Relaxed structures: P-31m Li2ZrF6(10-10) on R-3c AlF3(11-20)

3 cells of Li2ZrF6(10-10) on 2 of AlF3(11-20), with [1-210] along [1-10-1]; the film is strained by +4.0% and −2.1% in the plane and +0.4% along its normal. The learned potential PET-MAD placed the film on the substrate, for up to three pairs of terminations. DFT then relaxed up to 6 Å on each side of the interface, with the rest of the substrate held and the rest of the film rigid, and the same atoms of each slab alone.

The interface (32 Al, 186 F, 30 Li and 15 Zr atoms), relaxed in r2SCAN+rVV10:
263
Lattice="4.9969 0 0 0.7909 13.8284 0 0 0 53.76" pbc="T T F"
F 3.229 2.94 6.741
F 3.625 9.854 6.741
F 1.612 0.502 6.919
F 2.008 7.416 6.919
F 2.826 5.192 7.779
F 3.221 12.106 7.779
Al 2.729 3.441 8.219
Al 3.124 10.355 8.219
Al 2.449 0.018 8.256
Al 2.845 6.933 8.256
F 2.645 1.727 8.862
F 3.041 8.642 8.862
F 1.181 3.756 9.038
F 4.425 6.61 9.041
F 1.576 10.67 9.038
F 4.821 13.524 9.041
F 3.766 3.814 9.598
F 4.161 10.729 9.598
F 1.857 6.534 9.661
F 2.252 13.448 9.661
F 0.115 1.722 10.101
F 0.51 8.636 10.101
Al 4.974 0.002 10.57
Al 0.222 3.446 10.561
Al 5.37 6.916 10.57
Al 0.617 10.36 10.561
F 5.286 5.179 11.034
F 5.681 12.094 11.034
F 3.484 0.338 11.502
F 1.708 3.12 11.502
F 3.88 7.253 11.502
F 2.103 10.034 11.502
F 0.991 0.34 12.031
F 4.191 3.111 12.011
F 1.387 7.254 12.031
F 4.587 10.025 12.011
F 2.795 5.186 12.487
F 3.191 12.1 12.487
Al 2.498 0 12.972
Al 2.696 3.457 12.972
Al 2.894 6.914 12.972
Al 3.092 10.371 12.972
F 2.597 1.729 13.456
F 2.993 8.643 13.456
F 1.214 3.806 13.928
F 4.376 6.565 13.928
F 1.61 10.721 13.928
F 4.771 13.479 13.928
F 3.713 3.806 14.413
F 1.877 6.565 14.413
F 4.108 10.721 14.413
F 2.273 13.479 14.413
F 0.099 1.729 14.885
F 0.494 8.643 14.885
Al 0 0 15.369
Al 0.198 3.457 15.369
Al 0.395 6.914 15.369
Al 0.593 10.371 15.369
F 0.297 5.186 15.854
F 0.692 12.1 15.854
F 3.515 0.349 16.326
F 1.679 3.108 16.326
F 3.911 7.263 16.326
F 2.075 10.022 16.326
F 1.017 0.349 16.81
F 4.178 3.108 16.81
F 1.412 7.263 16.81
F 4.573 10.022 16.81
F 2.795 5.186 17.282
F 3.191 12.1 17.282
Al 2.498 0 17.767
Al 2.696 3.457 17.767
Al 2.894 6.914 17.767
Al 3.092 10.371 17.767
F 2.597 1.729 18.251
F 2.993 8.643 18.251
F 1.214 3.806 18.723
F 4.376 6.565 18.723
F 1.61 10.721 18.723
F 4.771 13.479 18.723
F 3.713 3.806 19.208
F 1.877 6.565 19.208
F 4.108 10.721 19.208
F 2.273 13.479 19.208
F 0.099 1.728 19.68
F 0.494 8.643 19.68
Al 0 0 20.164
Al 0.198 3.457 20.164
Al 0.395 6.914 20.164
Al 0.593 10.371 20.164
F 5.292 5.188 20.649
F 5.68 12.098 20.652
F 3.494 0.349 21.099
F 1.708 3.141 21.099
F 3.906 7.268 21.139
F 2.046 10.054 21.186
F 1.004 0.329 21.619
F 4.194 3.098 21.607
F 1.406 7.237 21.627
F 4.554 9.998 21.578
F 3.202 12.101 22.138
F 2.891 5.196 22.154
Al 2.499 0.01 22.574
Al 2.714 3.453 22.562
Al 2.878 6.929 22.601
Al 3.134 10.37 22.598
F 2.561 1.734 23.004
F 2.956 8.651 23.068
F 1.207 3.897 23.449
F 4.83 13.545 23.447
F 4.379 6.755 23.565
F 1.793 10.723 23.737
F 4.296 10.649 23.943
F 3.732 3.615 24.037
F 1.842 6.535 24.071
F 2.318 13.519 24.074
F 0.359 1.787 24.501
F 0.77 8.662 24.804
Al 4.968 0.104 24.944
Al 0.318 3.495 24.951
Al 5.343 6.933 25.062
Al 0.664 10.451 25.093
F 4.84 5.189 25.35
F 0.739 12.229 25.416
F 3.497 0.539 25.733
F 1.78 3.67 25.868
F 3.997 7.44 26.085
F 4.445 10.255 26.362
Li 3.178 4.697 26.484
F 1.819 10.299 26.481
F 4.436 3.008 26.556
F 1.353 6.6 26.553
F 0.797 0.567 26.677
Li 3.197 8.975 26.963
Li 3.29 13.556 27.006
F 4.479 12.376 27.6
F 0.522 8.647 27.871
F 4.221 5.378 27.953
Zr 5.018 1.824 28.267
F 3.239 0.928 28.378
F 1.593 3.026 28.444
Zr 5.421 10.816 28.375
F 1.986 12.098 28.451
Zr 0.58 6.723 28.55
F 2.49 7.314 28.696
F 3.585 9.905 28.687
F 0.745 0.585 29.611
F 4.239 3.073 29.638
F 1.181 5.277 29.808
Li 3.133 12.984 29.758
Li 2.566 3.946 29.892
Li 2.932 8.743 29.999
F 1.262 9.81 29.958
F 4.768 11.97 29.985
F 4.634 7.561 30.055
Li 5.606 13.173 31.247
F 3.301 0.596 31.29
F 1.725 2.959 31.301
Li 5.147 4.102 31.284
F 3.548 5.166 31.285
F 2.016 7.588 31.346
F 2.284 12.193 31.321
Li 5.455 8.762 31.385
F 3.817 9.73 31.385
F 0.849 0.598 32.741
Zr 2.528 1.76 32.742
F 4.205 2.926 32.742
F 1.113 5.207 32.741
Zr 2.791 6.369 32.742
F 4.468 7.535 32.742
F 1.376 9.817 32.741
Zr 3.055 10.978 32.742
F 4.732 12.145 32.742
F 3.289 0.566 34.177
F 1.765 2.954 34.178
Li 5.158 4.063 34.163
F 3.553 5.176 34.177
F 2.028 7.563 34.178
Li 5.421 8.673 34.163
F 3.816 9.785 34.177
F 2.292 12.172 34.178
Li 5.685 13.282 34.163
F 0.789 0.57 35.567
F 4.263 2.955 35.574
Li 2.659 4.064 35.584
F 1.053 5.179 35.567
F 4.527 7.565 35.574
Li 2.922 8.674 35.584
F 1.317 9.789 35.567
F 4.79 12.174 35.574
Li 3.186 13.283 35.584
F 3.347 0.598 37.007
Zr 5.026 1.76 37.007
F 1.706 2.926 37.007
F 3.611 5.207 37.007
Zr 5.29 6.369 37.007
F 1.97 7.535 37.007
F 3.875 9.817 37.007
Zr 5.553 10.978 37.007
F 2.233 12.145 37.007
F 0.791 0.566 38.443
F 4.263 2.954 38.444
Li 2.659 4.063 38.429
F 1.054 5.176 38.443
F 4.527 7.563 38.444
Li 2.923 8.673 38.429
F 1.318 9.785 38.443
F 4.79 12.172 38.444
Li 3.186 13.282 38.429
F 3.288 0.57 39.833
F 1.765 2.955 39.84
Li 5.157 4.064 39.849
F 3.552 5.179 39.833
F 2.028 7.565 39.84
Li 5.421 8.674 39.849
F 3.815 9.789 39.833
F 2.292 12.174 39.84
Li 5.684 13.283 39.849
F 0.849 0.598 41.272
Zr 2.528 1.76 41.273
F 4.205 2.926 41.273
F 1.113 5.207 41.272
Zr 2.791 6.369 41.273
F 4.468 7.535 41.273
F 1.376 9.817 41.272
Zr 3.055 10.978 41.273
F 4.732 12.145 41.273
F 3.295 0.558 42.703
F 1.757 2.959 42.704
Li 5.157 4.061 42.715
F 3.558 5.168 42.703
F 2.02 7.569 42.704
Li 5.42 8.671 42.715
F 3.822 9.777 42.703
F 2.284 12.178 42.704
Li 5.684 13.28 42.715
F 0.795 0.574 44.139
F 4.255 2.945 44.141
Li 2.658 4.066 44.07
F 1.059 5.183 44.139
F 4.519 7.555 44.141
Li 2.922 8.676 44.07
F 1.322 9.793 44.139
F 4.782 12.164 44.141
Li 3.186 13.285 44.07
F 3.378 0.555 45.568
Zr 5.022 1.759 45.6
F 1.667 2.965 45.57
F 3.642 5.164 45.568
Zr 5.286 6.368 45.6
F 1.931 7.574 45.57
F 3.906 9.774 45.568
Zr 5.55 10.978 45.6
F 2.195 12.184 45.57
Li 2.656 4.064 46.758
Li 2.919 8.674 46.758
Li 3.183 13.283 46.758
F 0.97 0.667 46.988
F 4.076 2.851 46.986
F 1.234 5.277 46.988
F 4.34 7.461 46.986
F 1.497 9.886 46.988
F 4.603 12.07 46.986

The strained slab of P-31m Li2ZrF6(10-10) alone (90 F, 30 Li and 15 Zr atoms), relaxed in r2SCAN+rVV10:
135
Lattice="4.9969 0 0 0.7909 13.8284 0 0 0 33.6" pbc="T T F"
F 1.025 0.697 6.825
F 4.15 2.884 6.826
F 1.288 5.306 6.826
F 4.413 7.493 6.826
F 1.551 9.915 6.825
F 4.677 12.102 6.826
Li 2.719 4.095 7.041
Li 2.982 8.704 7.04
Li 3.246 13.314 7.041
F 3.442 0.584 8.242
Zr 5.086 1.79 8.213
F 1.733 2.995 8.243
F 3.705 5.194 8.243
Zr 5.349 6.399 8.213
F 1.996 7.605 8.242
F 3.968 9.804 8.243
Zr 5.613 11.008 8.212
F 2.26 12.214 8.242
F 0.856 0.604 9.673
F 4.318 2.975 9.674
Li 2.719 4.094 9.735
F 1.12 5.214 9.674
F 4.582 7.585 9.674
Li 2.983 8.705 9.735
F 1.384 9.823 9.673
F 4.845 12.194 9.673
Li 3.246 13.312 9.735
F 3.356 0.59 11.104
F 1.819 2.989 11.106
Li 5.218 4.094 11.085
F 3.62 5.2 11.104
F 2.082 7.598 11.106
Li 5.481 8.702 11.085
F 3.884 9.809 11.104
F 2.346 12.208 11.106
Li 5.745 13.313 11.084
F 0.909 0.627 12.534
Zr 2.588 1.788 12.535
F 4.265 2.955 12.535
F 1.173 5.236 12.534
Zr 2.852 6.398 12.535
F 4.529 7.564 12.535
F 1.436 9.845 12.534
Zr 3.115 11.007 12.535
F 4.792 12.174 12.535
F 3.349 0.595 13.97
F 1.825 2.982 13.971
Li 5.218 4.092 13.957
F 3.613 5.204 13.97
F 2.089 7.592 13.971
Li 5.482 8.701 13.957
F 3.877 9.814 13.97
F 2.352 12.201 13.971
Li 5.745 13.311 13.957
F 0.85 0.599 15.36
F 4.324 2.984 15.367
Li 2.719 4.093 15.377
F 1.113 5.208 15.36
F 4.587 7.594 15.367
Li 2.982 8.703 15.377
F 1.377 9.818 15.36
F 4.851 12.203 15.367
Li 3.246 13.312 15.377
F 3.408 0.627 16.8
Zr 5.086 1.788 16.8
F 1.766 2.955 16.801
F 3.671 5.236 16.8
Zr 5.35 6.398 16.8
F 2.03 7.564 16.801
F 3.935 9.845 16.8
Zr 5.614 11.007 16.8
F 2.294 12.174 16.801
F 0.851 0.595 18.236
F 4.323 2.982 18.237
Li 2.72 4.092 18.222
F 1.114 5.204 18.236
F 4.587 7.592 18.237
Li 2.983 8.701 18.222
F 1.378 9.814 18.236
F 4.851 12.201 18.237
Li 3.247 13.311 18.222
F 3.348 0.599 19.626
F 1.825 2.984 19.633
Li 5.217 4.093 19.643
F 3.612 5.208 19.626
F 2.089 7.594 19.633
Li 5.481 8.703 19.643
F 3.876 9.818 19.626
F 2.352 12.203 19.633
Li 5.745 13.312 19.643
F 0.909 0.627 21.066
Zr 2.588 1.788 21.066
F 4.265 2.955 21.066
F 1.173 5.236 21.066
Zr 2.852 6.398 21.066
F 4.529 7.564 21.066
F 1.436 9.845 21.066
Zr 3.115 11.007 21.066
F 4.792 12.174 21.066
F 3.355 0.587 22.497
F 1.817 2.988 22.497
Li 5.217 4.09 22.509
F 3.619 5.196 22.497
F 2.081 7.598 22.497
Li 5.481 8.7 22.509
F 3.882 9.806 22.497
F 2.344 12.207 22.497
Li 5.744 13.309 22.509
F 0.855 0.603 23.932
F 4.316 2.974 23.934
Li 2.719 4.095 23.863
F 1.119 5.212 23.932
F 4.579 7.584 23.934
Li 2.982 8.705 23.863
F 1.383 9.822 23.932
F 4.843 12.193 23.934
Li 3.246 13.314 23.863
F 3.439 0.584 25.361
Zr 5.083 1.788 25.394
F 1.728 2.994 25.363
F 3.702 5.193 25.361
Zr 5.346 6.397 25.394
F 1.991 7.603 25.363
F 3.966 9.802 25.361
Zr 5.61 11.007 25.394
F 2.255 12.212 25.363
Li 2.716 4.093 26.551
Li 2.98 8.703 26.551
Li 3.243 13.312 26.551
F 1.03 0.696 26.781
F 4.136 2.88 26.779
F 1.294 5.306 26.781
F 4.4 7.489 26.779
F 1.558 9.915 26.781
F 4.664 12.099 26.779
